Relaxed structures from a DFT study of interstitial N at the (101) twin boundary in MnP-type NiSi

They can include metastable forms and reference structures, such as a clean host or a free molecule. Learned potentials proposed many of the starting structures, and made any amorphous part.

A periodic cell (112 Ni and 112 Si atoms), relaxed in r2SCAN with the first 40 atoms held:
224
Lattice="6.6893 7.5588 0 -6.6893 7.5588 0 0 0 26.6576" pbc="T T T"
Si -4.18 5.128 0.208
Si 2.509 5.129 0.208
Si -0.836 4.463 0.3
Ni -2.244 6.385 0.345
Ni 0.572 6.385 0.345
Ni 4.445 6.385 0.345
Si -0.836 12.023 0.3
Ni 0.572 13.943 0.345
Ni -2.636 4.137 1.7
Ni 0.964 4.137 1.699
Ni -2.636 11.696 1.7
Ni 0.964 11.696 1.699
Si 0.841 1.821 1.822
Ni -4.182 7.773 1.778
Ni 2.507 7.773 1.778
Si -2.514 9.378 1.822
Si 0.841 9.38 1.822
Si 4.175 9.378 1.822
Ni -0.835 7.816 1.908
Ni 5.854 7.816 1.908
Ni -0.835 4.036 24.75
Ni -0.835 11.595 24.75
Si -2.514 5.599 24.836
Si 0.841 5.6 24.835
Si 4.175 5.599 24.836
Si 0.841 13.159 24.835
Ni 2.507 3.994 24.88
Ni 2.507 11.553 24.88
Ni -5.725 7.917 24.958
Ni -2.636 7.916 24.958
Ni 0.964 7.916 24.958
Ni 4.053 7.916 24.958
Ni -2.244 2.605 26.313
Ni 0.572 2.605 26.313
Ni -2.244 10.165 26.313
Ni 0.572 10.164 26.313
Si -0.836 8.243 26.357
Si 5.853 8.243 26.357
Si -4.18 8.908 26.449
Si 2.509 8.908 26.449
Si -2.503 6.306 2.582
Si 0.832 6.305 2.584
Si 4.182 6.307 2.582
Si 0.835 13.865 2.581
Si -0.835 4.376 3.195
Si -0.836 11.934 3.184
Si 2.507 4.412 3.315
Si 2.513 11.969 3.311
Si -4.18 8.871 3.82
Si 2.512 8.87 3.825
Si -0.834 1.309 3.877
Si -0.835 8.871 3.88
Ni -2.499 2.875 4.022
Ni 0.831 2.876 4.02
Ni -2.504 10.436 4.016
Ni 0.833 10.435 4.015
Ni -4.176 6.617 4.127
Ni -0.835 6.583 4.139
Ni 2.508 6.618 4.134
Ni -0.834 14.139 4.13
Ni -5.843 8.229 5.442
Ni -2.512 8.233 5.446
Ni 0.847 8.232 5.447
Ni -0.83 4.391 5.506
Ni 2.509 4.392 5.544
Ni 4.184 8.23 5.451
Ni -0.833 11.937 5.486
Ni 2.521 11.938 5.536
Si -2.504 5.973 5.69
Si 0.838 5.977 5.698
Si 4.188 5.966 5.68
Si 0.843 13.516 5.665
Si -2.492 2.879 6.29
Si 0.832 2.879 6.283
Si -2.508 10.441 6.286
Si 0.843 10.435 6.281
Si -0.827 0.959 7.016
Si -4.174 8.525 7.011
Si -0.834 8.509 7.01
Si 2.515 8.51 7.019
Si -0.826 5.433 7.647
Si -0.831 12.972 7.612
Si -4.145 5.409 7.657
Si 2.485 5.433 7.672
Ni -5.837 7.002 7.748
Ni -2.509 7.01 7.808
Ni 0.835 7.014 7.814
Ni 4.191 7.009 7.786
Ni -0.828 10.713 7.843
Ni -0.822 3.17 7.864
Ni 2.493 3.173 7.854
Ni 2.523 10.713 7.854
Ni -2.429 4.826 9.222
Ni 0.785 4.832 9.248
Ni 4.183 4.814 9.161
Ni 0.847 12.33 9.155
Ni -0.799 0.99 9.278
Ni -4.203 8.526 9.267
Ni -0.84 8.525 9.265
Ni 2.536 8.525 9.273
Si -2.517 10.077 9.402
Si 0.847 10.06 9.439
Si 4.206 10.097 9.448
Si 0.848 2.572 9.499
Si -5.86 6.967 9.964
Si -2.567 7.02 10.089
Si 0.833 7.02 10.097
Si 4.271 7.03 10.054
Si -4.161 5.096 10.719
Si -0.83 12.656 10.717
Si 2.533 5.145 10.759
Si -0.812 5.118 11.127
Ni -2.524 3.613 11.419
Ni -2.505 11.139 11.367
Ni 0.838 11.173 11.431
Si -0.82 2.073 11.531
Ni 0.911 3.643 11.509
Ni 2.591 7.316 11.543
Ni -0.891 7.351 11.538
Si -4.165 9.56 11.496
Si -0.848 9.608 11.464
Si 2.519 9.592 11.476
Ni -4.369 7.265 11.598
Ni 6.012 7.291 11.595
Si 0.848 7.095 12.929
Ni -4.056 4.97 12.973
Ni 2.977 5.004 12.987
Si 4.266 6.929 13.028
Si -2.591 6.955 12.967
Ni -1.022 12.517 12.966
Si 0.81 13.992 13.159
Si 0.813 2.648 13.525
Si 0.834 10.364 13.487
Si -2.497 10.579 13.548
Si -2.538 3.057 13.572
Ni -0.919 8.732 13.645
Ni 2.581 8.725 13.649
Ni -0.988 1.197 13.688
Ni -4.055 8.746 13.674
Ni 0.72 4.975 13.802
Ni 2.439 3.415 15.041
Ni -0.766 10.969 15.038
Ni 2.415 10.974 15.043
Ni -0.811 3.379 15.094
Si -4.188 5.725 15.146
Si -0.894 5.628 15.238
Si 2.485 5.702 15.188
Ni 0.777 7.248 15.163
Ni -5.857 7.334 15.195
Ni -2.475 7.259 15.174
Ni 4.162 7.308 15.219
Si -0.842 13.287 15.154
Si -0.855 1.233 15.946
Si -4.167 8.793 15.91
Si -0.84 8.804 15.902
Si 2.472 8.778 15.895
Si -2.543 3.147 16.57
Si 0.835 3.137 16.642
Si -2.51 10.72 16.553
Si 0.823 10.691 16.633
Si -2.519 6.235 17.215
Si 0.816 6.205 17.228
Si 4.168 6.24 17.203
Si 0.829 13.79 17.188
Ni -0.87 4.643 17.41
Ni 2.518 4.659 17.381
Ni -0.853 12.233 17.364
Ni 2.502 12.229 17.367
Ni -5.844 8.491 17.483
Ni -2.507 8.508 17.46
Ni 0.821 8.476 17.466
Ni 4.147 8.512 17.481
Ni -4.186 6.887 18.796
Ni -0.848 6.884 18.816
Ni 2.493 6.885 18.804
Ni 5.846 6.886 18.795
Ni -2.513 10.734 18.847
Ni -2.525 3.167 18.857
Ni 0.831 3.172 18.88
Ni 0.824 10.741 18.872
Si -0.847 1.586 19.02
Si -0.846 9.145 19.022
Si -4.181 9.153 19.016
Si 2.488 9.151 19.018
Si 2.507 4.686 19.644
Si -0.846 12.246 19.635
Si 2.503 12.248 19.634
Si -0.849 4.672 19.664
Si -2.514 6.613 20.374
Si 0.823 6.608 20.372
Si 4.178 6.62 20.366
Si 0.826 14.179 20.364
Si 0.831 2.146 20.986
Si -2.511 9.714 20.971
Si 0.829 9.71 20.977
Si 4.176 9.708 20.977
Ni -4.182 8.125 21.121
Ni 2.499 8.124 21.121
Ni -2.528 4.411 21.214
Ni 0.84 4.411 21.217
Ni -0.842 8.13 21.163
Ni 5.848 8.127 21.162
Ni -2.513 11.976 21.207
Ni 0.834 11.976 21.204
Ni -0.843 2.785 22.523
Ni -0.841 10.342 22.52
Ni -4.181 10.38 22.527
Ni 2.502 10.378 22.526
Ni -5.861 6.637 22.631
Ni -2.51 6.635 22.639
Ni 0.827 6.635 22.637
Ni 4.182 6.636 22.635
Si -4.189 5.073 22.832
Si -0.842 5.073 22.776
Si 2.507 5.074 22.832
Si -0.839 12.633 22.775
Si -4.182 8.177 23.346
Si 2.506 8.175 23.346
Si -0.839 8.141 23.468
Si 5.851 8.141 23.467
Si 0.831 2.521 24.073
Si -2.507 10.08 24.075
Si 0.83 10.078 24.075
Si 4.18 10.08 24.074

A periodic cell (1 N, 112 Ni and 112 Si atoms), relaxed in r2SCAN with the first 40 atoms held:
225
Lattice="6.6893 7.5588 0 -6.6893 7.5588 0 0 0 26.6576" pbc="T T T"
Si -4.18 5.128 0.208
Si 2.509 5.129 0.208
Si -0.836 4.463 0.3
Ni -2.244 6.385 0.345
Ni 0.572 6.385 0.345
Ni 4.445 6.385 0.345
Si -0.836 12.023 0.3
Ni 0.572 13.943 0.345
Ni -2.636 4.137 1.7
Ni 0.964 4.137 1.699
Ni -2.636 11.696 1.7
Ni 0.964 11.696 1.699
Si 0.841 1.821 1.822
Ni -4.182 7.773 1.778
Ni 2.507 7.773 1.778
Si -2.514 9.378 1.822
Si 0.841 9.38 1.822
Si 4.175 9.378 1.822
Ni -0.835 7.816 1.908
Ni 5.854 7.816 1.908
Ni -0.835 4.036 24.75
Ni -0.835 11.595 24.75
Si -2.514 5.599 24.836
Si 0.841 5.6 24.835
Si 4.175 5.599 24.836
Si 0.841 13.159 24.835
Ni 2.507 3.994 24.88
Ni 2.507 11.553 24.88
Ni -5.725 7.917 24.958
Ni -2.636 7.916 24.958
Ni 0.964 7.916 24.958
Ni 4.053 7.916 24.958
Ni -2.244 2.605 26.313
Ni 0.572 2.605 26.313
Ni -2.244 10.165 26.313
Ni 0.572 10.164 26.313
Si -0.836 8.243 26.357
Si 5.853 8.243 26.357
Si -4.18 8.908 26.449
Si 2.509 8.908 26.449
Si -2.506 6.3 2.581
Si 0.832 6.301 2.583
Si 4.186 6.301 2.583
Si 0.834 13.858 2.582
Si -0.835 4.364 3.185
Si -0.836 11.921 3.187
Si 2.509 4.398 3.311
Si 2.51 11.955 3.309
Si -4.18 8.853 3.823
Si 2.512 8.855 3.821
Si -0.826 1.294 3.88
Si -0.842 8.855 3.879
Ni -2.498 2.856 4.011
Ni 0.835 2.858 4.024
Ni -2.507 10.416 4.022
Ni 0.831 10.415 4.012
Ni -4.179 6.599 4.13
Ni -0.841 6.564 4.132
Ni 2.511 6.602 4.127
Ni -0.831 14.121 4.135
Ni -2.518 8.2 5.448
Ni 0.834 8.19 5.428
Ni 4.196 8.189 5.433
Ni -0.835 4.345 5.488
Ni 2.513 4.344 5.535
Ni -5.836 8.197 5.451
Ni -0.827 11.905 5.492
Ni 2.517 11.912 5.531
Si -2.502 5.937 5.686
Si 0.838 5.923 5.664
Si 4.187 5.926 5.673
Si 0.843 13.49 5.678
Si -2.496 2.833 6.274
Si 0.842 2.839 6.291
Si -2.507 10.399 6.291
Si 0.837 10.39 6.272
Si -4.172 8.469 7.033
Si -0.835 8.462 7.004
Si 2.516 8.459 6.961
Si 5.859 8.46 7.013
Si -4.169 5.382 7.643
Si -0.84 5.364 7.617
Si 2.51 5.366 7.649
Si -0.824 12.929 7.621
Ni 0.832 6.945 7.764
Ni 4.186 6.943 7.786
Ni -5.848 6.964 7.786
Ni -2.496 6.961 7.812
Ni -0.827 10.666 7.841
Ni 2.514 10.673 7.822
Ni -0.829 3.103 7.85
Ni 2.512 3.107 7.873
Ni -2.504 4.739 9.197
Ni 0.809 4.701 9.174
Ni 2.527 8.4 9.195
Ni -2.472 12.28 9.172
Ni 0.852 12.277 9.182
Ni -0.828 8.447 9.273
Ni 5.847 8.445 9.282
Ni -4.163 8.463 9.3
Si 0.855 10 9.395
Si 4.184 10.01 9.393
Si 0.83 2.444 9.479
Si -2.486 10.014 9.468
Si -5.854 6.937 10.031
Si 0.842 6.893 10.003
Si 4.197 6.908 10.064
Si -2.475 6.973 10.106
Si 2.52 4.974 10.711
Si -4.172 5.083 10.733
Si -0.868 5.015 10.758
Si -0.794 12.558 10.753
Si 2.521 9.365 11.287
Ni -2.62 3.468 11.435
Si -0.873 1.948 11.517
Ni 0.795 3.548 11.473
Si -4.189 9.544 11.513
Si -0.76 9.5 11.479
Ni 0.946 11.048 11.466
Ni -2.463 11.084 11.452
Ni 2.488 7.121 11.557
Ni -4.231 7.229 11.601
Ni -0.725 7.22 11.634
Ni 5.901 7.196 11.6
Ni 1.053 8.751 12.929
Ni -1.021 4.937 12.982
Ni 2.629 4.933 12.971
Ni -4.097 5.03 12.991
Ni -0.88 12.526 12.999
Si 0.835 6.371 13.134
Si -5.854 6.72 13.15
Si -2.509 6.841 13.101
Si 4.203 6.771 13.099
Si 0.81 2.762 13.557
Si 4.083 10.419 13.553
Ni -0.923 1.148 13.683
Ni -4.017 8.763 13.696
Ni -1.272 8.795 13.661
Si -2.545 10.724 13.651
Si 0.952 10.959 13.698
N 2.494 9.663 14.144
Ni -0.927 3.422 15.039
Ni 2.396 3.507 15.069
Si 2.471 5.854 15.113
Ni -0.797 11.072 15.092
Si -0.934 5.704 15.168
Si -4.163 5.952 15.17
Ni 0.637 7.348 15.163
Ni -5.877 7.426 15.244
Ni 2.599 11.319 15.209
Si -0.794 13.335 15.194
Ni 4.25 7.305 15.259
Ni -2.464 7.397 15.299
Si 2.483 8.652 15.594
Si -0.899 1.303 15.947
Si -4.181 8.902 15.944
Si -0.838 8.951 15.908
Si 0.76 3.212 16.605
Si -2.54 10.835 16.578
Si 0.877 10.842 16.616
Si -2.504 3.234 16.683
Si 0.794 6.32 17.18
Si 4.168 6.271 17.239
Si 0.83 13.875 17.234
Ni 2.452 4.756 17.346
Si -2.499 6.333 17.272
Ni -0.848 4.733 17.415
Ni -4.173 4.781 17.449
Ni 0.927 8.616 17.367
Ni 4.06 8.584 17.431
Ni -0.827 12.294 17.406
Ni 0.813 1.027 17.493
Ni -2.501 8.624 17.496
Ni 2.484 6.941 18.78
Ni 5.834 6.935 18.818
Ni -4.192 6.952 18.826
Ni -0.82 6.961 18.817
Ni -2.514 3.23 18.907
Ni 0.803 3.224 18.871
Ni -2.519 10.797 18.86
Ni 0.839 10.794 18.871
Si -0.879 1.624 19.016
Si -4.196 9.219 19.02
Si -0.81 9.216 18.997
Si 2.491 9.212 19.037
Si 2.489 4.738 19.615
Si -4.189 4.748 19.684
Si -0.841 4.74 19.67
Si -0.84 12.283 19.66
Si -5.871 6.659 20.39
Si -2.502 6.668 20.382
Si 0.836 6.655 20.378
Si 4.16 6.658 20.367
Si 0.824 2.184 20.978
Si 4.176 9.747 20.996
Si -2.51 9.75 20.97
Si 0.832 9.759 20.974
Ni -4.183 8.168 21.124
Ni 2.498 8.164 21.125
Ni 0.844 4.449 21.212
Ni -2.514 4.458 21.231
Ni -0.833 8.173 21.155
Ni 5.841 8.159 21.168
Ni -2.533 12.012 21.201
Ni 0.831 12.017 21.235
Ni -0.839 2.802 22.526
Ni 2.504 2.836 22.527
Ni -0.843 10.363 22.52
Ni 2.502 10.402 22.536
Ni -2.501 6.659 22.647
Ni 0.832 6.656 22.641
Ni 4.171 6.654 22.636
Ni -5.867 6.659 22.652
Si -4.184 5.098 22.841
Si -0.833 5.092 22.785
Si 2.504 5.086 22.838
Si -0.851 12.653 22.782
Si -4.182 8.191 23.348
Si 2.506 8.195 23.35
Si -0.836 8.156 23.465
Si 5.846 8.153 23.471
Si 0.831 2.525 24.076
Si -2.509 10.085 24.076
Si 0.828 10.085 24.077
Si 4.181 10.087 24.078

A periodic cell (112 Ni and 112 Si atoms), relaxed in r2SCAN with the first 40 atoms held:
224
Lattice="6.6893 7.5588 0 -6.6893 7.5588 0 0 0 26.6576" pbc="T T T"
Si -4.18 5.128 0.208
Si 2.509 5.129 0.208
Si -0.836 4.463 0.3
Ni -2.244 6.385 0.345
Ni 0.572 6.385 0.345
Ni 4.445 6.385 0.345
Si -0.836 12.023 0.3
Ni 0.572 13.943 0.345
Ni -2.636 4.137 1.7
Ni 0.964 4.137 1.699
Ni -2.636 11.696 1.7
Ni 0.964 11.696 1.699
Si 0.841 1.821 1.822
Ni -4.182 7.773 1.778
Ni 2.507 7.773 1.778
Si -2.514 9.378 1.822
Si 0.841 9.38 1.822
Si 4.175 9.378 1.822
Ni -0.835 7.816 1.908
Ni 5.854 7.816 1.908
Ni -0.835 4.036 24.75
Ni -0.835 11.595 24.75
Si -2.514 5.599 24.836
Si 0.841 5.6 24.835
Si 4.175 5.599 24.836
Si 0.841 13.159 24.835
Ni 2.507 3.994 24.88
Ni 2.507 11.553 24.88
Ni -5.725 7.917 24.958
Ni -2.636 7.916 24.958
Ni 0.964 7.916 24.958
Ni 4.053 7.916 24.958
Ni -2.244 2.605 26.313
Ni 0.572 2.605 26.313
Ni -2.244 10.165 26.313
Ni 0.572 10.164 26.313
Si -0.836 8.243 26.357
Si 5.853 8.243 26.357
Si -4.18 8.908 26.449
Si 2.509 8.908 26.449
Si -2.506 6.301 2.583
Si 0.833 6.301 2.585
Si 4.186 6.301 2.584
Si 0.834 13.858 2.582
Si -0.835 4.363 3.189
Si -0.835 11.92 3.189
Si 2.51 4.397 3.313
Si 2.51 11.955 3.311
Si -4.18 8.853 3.826
Si 2.512 8.853 3.825
Si -0.829 1.293 3.883
Si -0.838 8.853 3.883
Ni -2.5 2.856 4.018
Ni 0.834 2.857 4.026
Ni -2.503 10.416 4.023
Ni 0.833 10.414 4.02
Ni -4.179 6.599 4.133
Ni -0.838 6.564 4.136
Ni 2.512 6.6 4.13
Ni -0.832 14.121 4.137
Ni 0.842 8.19 5.441
Ni 4.189 8.191 5.443
Ni -0.834 4.347 5.494
Ni 2.515 4.345 5.539
Ni -5.839 8.197 5.454
Ni -2.516 8.196 5.45
Ni -0.826 11.905 5.494
Ni 2.515 11.908 5.536
Si -2.503 5.934 5.687
Si 0.84 5.925 5.671
Si 4.189 5.928 5.68
Si 0.842 13.489 5.68
Si -2.499 2.833 6.283
Si 0.838 2.841 6.293
Si -2.501 10.399 6.292
Si 0.841 10.387 6.285
Si -4.172 8.471 7.028
Si -0.836 8.46 7.01
Si 2.52 8.458 6.997
Si 5.857 8.464 7.018
Si -4.176 5.373 7.649
Si -0.841 5.367 7.628
Si -0.821 12.923 7.626
Si 2.516 5.373 7.651
Ni 4.195 6.947 7.8
Ni -5.848 6.962 7.785
Ni -2.506 6.955 7.811
Ni 0.836 6.951 7.777
Ni -0.823 10.662 7.849
Ni 2.517 10.667 7.846
Ni -0.834 3.105 7.857
Ni 2.513 3.109 7.867
Ni -2.509 4.729 9.197
Ni 0.824 4.713 9.174
Ni 2.542 8.423 9.248
Ni -2.472 12.292 9.177
Ni 0.846 12.256 9.192
Ni -0.847 8.438 9.277
Ni 5.858 8.449 9.29
Ni -4.167 8.455 9.294
Si 0.854 9.984 9.429
Si 4.191 10.015 9.442
Si 0.84 2.451 9.468
Si -2.496 10.019 9.455
Si -5.845 6.913 10.025
Si 0.835 6.917 10.015
Si -2.508 6.94 10.104
Si 4.214 6.927 10.088
Si -0.852 5.015 10.747
Si 2.526 5.011 10.711
Si -4.179 5.023 10.755
Si -0.801 12.559 10.764
Si 2.563 9.409 11.419
Ni -2.491 11.087 11.439
Si -0.833 1.945 11.512
Ni -2.544 3.48 11.483
Ni 0.835 3.554 11.461
Si -4.181 9.509 11.503
Si -0.816 9.48 11.469
Ni 0.89 11.028 11.495
Ni -4.253 7.19 11.618
Ni -0.769 7.195 11.616
Ni 2.481 7.159 11.563
Ni 5.943 7.195 11.617
Ni 0.95 8.755 12.856
Ni -4.099 4.953 13.012
Ni -0.963 4.968 12.983
Ni 2.656 4.975 12.97
Ni -0.908 12.504 13.01
Si 0.857 6.428 13.132
Si -2.522 6.799 13.109
Si 4.207 6.834 13.087
Si 0.839 14.144 13.17
Si 0.863 2.654 13.498
Si -2.597 10.71 13.631
Ni -0.962 1.192 13.684
Si -2.429 3.178 13.69
Ni -3.994 8.737 13.691
Ni -1.307 8.784 13.67
Si 0.822 10.875 13.729
Ni -0.65 3.485 15.058
Ni 2.346 3.512 15.063
Si 2.488 5.854 15.126
Ni 0.755 7.423 15.148
Ni -0.922 11.097 15.115
Ni 2.56 11.13 15.12
Si -4.174 5.829 15.192
Si -0.857 5.778 15.162
Ni -5.861 7.394 15.226
Ni 4.194 7.392 15.239
Si -0.852 13.371 15.184
Ni -2.513 7.359 15.29
Si 2.483 8.896 15.531
Si -0.856 1.318 15.939
Si -4.187 8.876 15.941
Si -0.863 8.927 15.898
Si -2.451 3.24 16.568
Si -2.601 10.812 16.603
Si 0.836 10.799 16.56
Si 0.84 3.187 16.694
Si 4.155 6.317 17.211
Si 0.82 6.352 17.159
Si 0.823 13.84 17.219
Si -2.5 6.297 17.255
Ni -4.177 4.746 17.393
Ni -0.816 4.745 17.392
Ni 2.468 4.77 17.379
Ni 0.881 8.611 17.41
Ni 4.105 8.605 17.436
Ni -0.864 12.304 17.385
Ni 0.824 0.992 17.502
Ni -2.508 8.593 17.496
Ni -2.51 3.23 18.85
Ni -4.191 6.936 18.81
Ni -0.825 6.949 18.809
Ni 5.837 6.932 18.808
Ni 2.49 6.953 18.789
Ni 0.831 10.794 18.843
Ni 0.814 3.223 18.91
Ni -2.522 10.789 18.871
Si -0.875 1.622 19.014
Si -4.19 9.2 19.033
Si -0.818 9.206 18.999
Si 2.494 9.219 18.998
Si -4.186 4.735 19.644
Si 2.498 4.746 19.637
Si -0.844 12.285 19.643
Si -0.844 4.738 19.653
Si -5.868 6.655 20.377
Si -2.505 6.661 20.372
Si 0.832 6.658 20.374
Si 4.168 6.66 20.367
Si 0.828 2.177 20.994
Si -2.512 9.746 20.976
Si 0.831 9.756 20.959
Si 4.179 9.752 20.968
Ni -4.184 8.157 21.13
Ni 2.502 8.172 21.112
Ni 0.839 4.449 21.216
Ni -2.519 4.453 21.211
Ni -0.836 8.17 21.154
Ni 5.842 8.159 21.164
Ni -2.524 12.01 21.207
Ni 0.834 12.011 21.212
Ni -0.844 2.802 22.524
Ni 2.506 2.837 22.533
Ni -0.839 10.362 22.518
Ni 2.503 10.399 22.525
Ni -5.863 6.656 22.643
Ni -2.506 6.657 22.641
Ni 0.829 6.656 22.638
Ni 4.177 6.654 22.636
Si -4.185 5.092 22.833
Si -0.84 5.091 22.781
Si 2.504 5.088 22.837
Si -0.843 12.65 22.778
Si 2.506 8.192 23.342
Si -4.182 8.191 23.351
Si -0.836 8.155 23.464
Si 5.847 8.153 23.469
Si 0.829 2.526 24.075
Si -2.506 10.085 24.076
Si 0.831 10.084 24.074
Si 4.178 10.086 24.076

A periodic cell (1 N, 112 Ni and 112 Si atoms), relaxed in r2SCAN with the first 40 atoms held:
225
Lattice="6.6893 7.5588 0 -6.6893 7.5588 0 0 0 26.6576" pbc="T T T"
Si -4.18 5.128 0.208
Si 2.509 5.129 0.208
Si -0.836 4.463 0.3
Ni -2.244 6.385 0.345
Ni 0.572 6.385 0.345
Ni 4.445 6.385 0.345
Si -0.836 12.023 0.3
Ni 0.572 13.943 0.345
Ni -2.636 4.137 1.7
Ni 0.964 4.137 1.699
Ni -2.636 11.696 1.7
Ni 0.964 11.696 1.699
Si 0.841 1.821 1.822
Ni -4.182 7.773 1.778
Ni 2.507 7.773 1.778
Si -2.514 9.378 1.822
Si 0.841 9.38 1.822
Si 4.175 9.378 1.822
Ni -0.835 7.816 1.908
Ni 5.854 7.816 1.908
Ni -0.835 4.036 24.75
Ni -0.835 11.595 24.75
Si -2.514 5.599 24.836
Si 0.841 5.6 24.835
Si 4.175 5.599 24.836
Si 0.841 13.159 24.835
Ni 2.507 3.994 24.88
Ni 2.507 11.553 24.88
Ni -5.725 7.917 24.958
Ni -2.636 7.916 24.958
Ni 0.964 7.916 24.958
Ni 4.053 7.916 24.958
Ni -2.244 2.605 26.313
Ni 0.572 2.605 26.313
Ni -2.244 10.165 26.313
Ni 0.572 10.164 26.313
Si -0.836 8.243 26.357
Si 5.853 8.243 26.357
Si -4.18 8.908 26.449
Si 2.509 8.908 26.449
Si -2.509 6.303 2.582
Si 0.832 6.303 2.582
Si 4.186 6.303 2.582
Si 0.832 13.859 2.58
Si -0.838 4.369 3.184
Si -0.836 11.924 3.187
Si 2.509 4.405 3.307
Si 2.507 11.96 3.31
Si -4.185 8.862 3.822
Si 2.51 8.86 3.828
Si -0.833 1.302 3.879
Si -0.84 8.859 3.885
Ni -2.504 2.863 4.018
Ni 0.83 2.868 4.015
Ni -2.507 10.422 4.019
Ni 0.83 10.421 4.022
Ni -4.188 6.608 4.127
Ni -0.84 6.573 4.132
Ni 2.51 6.609 4.127
Ni -0.832 14.13 4.133
Ni -5.847 8.212 5.449
Ni -2.529 8.212 5.449
Ni 4.19 8.211 5.449
Ni -0.835 4.369 5.485
Ni 2.51 4.37 5.528
Ni 0.842 8.213 5.45
Ni -0.831 11.917 5.491
Ni 2.505 11.916 5.533
Si -2.515 5.945 5.665
Si 4.191 5.945 5.667
Si 0.836 5.952 5.674
Si 0.836 13.506 5.681
Si -2.512 2.852 6.28
Si 0.832 2.862 6.281
Si -2.503 10.413 6.281
Si 0.833 10.411 6.291
Si -0.818 0.931 7.031
Si -4.2 8.497 7.036
Si -0.845 8.478 7.015
Si 2.516 8.482 7.02
Si -4.185 5.382 7.639
Si -0.846 5.411 7.605
Si 2.513 5.419 7.62
Si -0.836 12.934 7.625
Ni -0.851 3.144 7.834
Ni 2.518 3.147 7.839
Ni -5.856 6.963 7.805
Ni -2.534 6.985 7.774
Ni 0.832 6.994 7.793
Ni 4.205 6.985 7.775
Ni -0.841 10.677 7.853
Ni 2.512 10.68 7.856
Ni 0.833 4.835 9.148
Ni -2.489 4.734 9.157
Ni 4.165 4.734 9.158
Ni 0.835 12.278 9.166
Ni -0.761 0.927 9.322
Ni -4.259 8.487 9.321
Ni -0.861 8.487 9.283
Ni 2.531 8.487 9.283
Si 0.833 2.571 9.362
Si -2.541 10.027 9.444
Si 4.212 10.027 9.444
Si 0.835 10.014 9.463
Si 4.207 6.95 10.012
Si -2.535 6.951 10.011
Si -5.855 6.873 10.082
Si 0.833 7.039 10.092
Si -4.141 4.958 10.725
Si -0.857 5.133 10.715
Si 2.526 5.131 10.713
Si -0.875 12.518 10.725
Ni 0.833 3.768 11.321
Ni -2.65 11.087 11.45
Ni 0.835 11.099 11.43
Ni -2.371 3.528 11.451
Si -0.886 9.574 11.512
Si 2.553 9.573 11.512
Si -0.757 1.838 11.584
Ni -4.144 7.111 11.58
Ni 5.816 7.11 11.582
Ni -0.923 7.258 11.602
Ni 2.59 7.256 11.601
Si -4.266 9.398 11.585
N 0.833 2.196 12.446
Ni -4.213 4.898 12.976
Ni -0.751 5.062 12.989
Ni 2.42 5.062 12.988
Ni -0.804 12.456 12.976
Si -5.853 6.635 13.113
Si 0.835 6.894 13.053
Si -2.537 6.615 13.161
Si 4.206 6.614 13.16
Si -2.554 10.262 13.51
Si 4.225 10.258 13.511
Si 0.836 10.61 13.597
Si 0.834 3.497 13.681
Ni -4.083 8.446 13.695
Ni 5.76 8.445 13.695
Ni -0.738 8.746 13.682
Ni 2.409 8.745 13.682
Ni -0.928 10.998 15.048
Ni 2.599 10.996 15.049
Ni -0.94 3.498 15.059
Ni 2.61 3.497 15.058
Si -4.168 5.751 15.145
Si -0.853 13.311 15.145
Si -0.845 5.796 15.198
Si 2.514 5.797 15.196
Ni -5.854 7.317 15.231
Ni 0.834 7.364 15.236
Ni -2.492 7.35 15.264
Ni 4.162 7.351 15.262
Si -0.824 1.313 15.896
Si -4.193 8.871 15.896
Si -0.841 8.854 15.942
Si 2.513 8.853 15.942
Si 0.835 3.192 16.531
Si 0.835 10.764 16.552
Si -2.51 3.19 16.654
Si -2.507 10.75 16.653
Si -2.513 6.256 17.231
Si 0.836 6.29 17.213
Si 4.186 6.257 17.229
Si 0.835 13.835 17.21
Ni -0.815 4.712 17.384
Ni 2.488 4.714 17.383
Ni -0.821 12.26 17.379
Ni 2.492 12.26 17.379
Ni 0.835 0.996 17.471
Ni -2.529 8.546 17.495
Ni 4.206 8.546 17.495
Ni 0.835 8.567 17.489
Ni 0.833 3.205 18.844
Ni -4.189 6.915 18.805
Ni -0.839 6.919 18.81
Ni 2.509 6.922 18.806
Ni 5.859 6.912 18.81
Ni -2.499 3.206 18.888
Ni -2.519 10.765 18.888
Ni 0.833 10.763 18.856
Si -0.824 1.614 19.039
Si -4.196 9.181 19.025
Si -0.843 9.18 19.033
Si 2.512 9.188 19.02
Si -0.827 4.712 19.648
Si 2.499 4.718 19.643
Si -0.834 12.265 19.644
Si 2.506 12.27 19.64
Si -5.857 6.637 20.376
Si -2.509 6.639 20.372
Si 0.832 6.643 20.376
Si 4.186 6.64 20.372
Si 0.836 2.179 20.973
Si -2.51 9.727 20.989
Si 0.835 9.732 20.973
Si 4.185 9.727 20.989
Ni -4.184 8.145 21.126
Ni 2.51 8.148 21.125
Ni -2.512 4.434 21.21
Ni 0.842 4.438 21.216
Ni -0.837 8.149 21.167
Ni 5.858 8.147 21.169
Ni -2.517 11.993 21.21
Ni 0.842 11.992 21.211
Ni -0.835 2.796 22.525
Ni 2.505 2.832 22.532
Ni -0.837 10.353 22.524
Ni 2.506 10.389 22.529
Ni -5.859 6.646 22.641
Ni -2.507 6.646 22.638
Ni 0.83 6.649 22.642
Ni 4.186 6.646 22.638
Si -4.182 5.082 22.833
Si -0.838 5.085 22.778
Si 2.509 5.085 22.835
Si -0.837 12.641 22.777
Si -4.182 8.185 23.349
Si 2.509 8.185 23.348
Si -0.837 8.149 23.471
Si 5.854 8.149 23.471
Si 0.832 2.523 24.077
Si -2.507 10.083 24.076
Si 0.832 10.082 24.076
Si 4.183 10.083 24.076
